Relaxed surfaces of I2Ge (R-3m)

Miller indices refer to the conventional cell with roughly a = 4.2 Å, c = 20.5 Å. A slab's termination, or an adsorbate's site, needn't be the most stable one. Unless it was free, the lattice is the bulk crystal's, which may come from another functional.

A (0001) slab (2 Ge and 4 I atoms), relaxed in r2SCAN+rVV10:
6
Lattice="4.2198 0 0 -2.1099 3.6545 0 0 0 24.7269" pbc="T T F"
I 0 0 7.14
Ge 0 2.436 8.89
I 2.11 1.218 10.641
I 0 2.436 14.086
Ge 2.11 1.218 15.837
I 0 0 17.587

A (1 0 -1 10) slab (9 Ge and 18 I atoms), relaxed in r2SCAN+rVV10:
27
Lattice="4.2198 0 0 0 14.0229 0 0 0 30.5961" pbc="T T F"
I 0 7.82 7.105
Ge 2.11 5.745 8.219
I 2.11 10.966 8.875
I 0 3.929 8.961
Ge 0 9.062 9.648
I 2.11 7.032 10.665
I 0 0.086 10.775
Ge 2.11 12.162 11.727
I 2.11 3.24 12.577
I 0 10.244 12.571
Ge 0 1.326 13.471
I 0 6.421 14.367
I 2.11 13.401 14.394
Ge 2.11 4.499 15.298
I 0 2.577 16.229
I 2.11 9.62 16.202
Ge 0 7.672 17.125
I 2.11 5.758 18.019
I 0 12.777 18.025
Ge 2.11 10.859 18.869
I 0 8.912 19.821
I 2.11 1.966 19.931
Ge 0 13.959 20.948
I 0 5.069 21.635
I 2.11 12.055 21.722
Ge 2.11 3.253 22.377
I 0 1.178 23.492

A (01-18) slab (8 Ge and 16 I atoms), relaxed in r2SCAN+rVV10:
24
Lattice="4.2198 0 0 0 11.9675 0 0 0 33.3928" pbc="T T F"
I 0 2.974 7.12
Ge 2.11 2.904 9.069
I 2.11 0.145 9.224
I 0 9.003 11.337
I 0 3.029 11.436
Ge 0 0.209 11.487
Ge 2.11 8.983 13.429
I 2.11 0.105 13.539
I 2.11 6.048 13.471
Ge 0 6.107 15.638
I 0 9.061 15.607
I 0 3.063 15.65
I 2.11 6.12 17.742
I 2.11 0.122 17.786
Ge 2.11 3.076 17.755
I 0 3.135 19.921
I 0 9.078 19.854
Ge 0 0.201 19.964
Ge 2.11 8.975 21.906
I 2.11 6.154 21.956
I 2.11 0.18 22.055
I 0 9.038 24.169
Ge 0 6.28 24.324
I 2.11 6.209 26.273

A (10-17) slab (7 Ge and 14 I atoms), relaxed in r2SCAN+rVV10:
21
Lattice="4.2198 0 0 -2.1099 10.9983 0 0 0 29.3039" pbc="T T F"
I 0 9.961 7.135
Ge 2.11 7.735 7.884
I 0 5.82 8.313
I 0 1.763 9.403
Ge 0 10.754 9.859
I 2.11 8.588 10.515
I 2.11 4.539 11.774
Ge 0 2.477 12.385
I 2.11 0.443 12.918
I 0 7.388 14.057
Ge 2.11 5.332 14.652
I 0 3.275 15.247
I 2.11 10.22 16.386
Ge 0 8.186 16.919
I 2.11 6.124 17.529
I 2.11 2.075 18.789
Ge 2.11 10.908 19.444
I 0 8.9 19.901
I 0 4.843 20.991
Ge 2.11 2.928 21.42
I 0 0.702 22.168
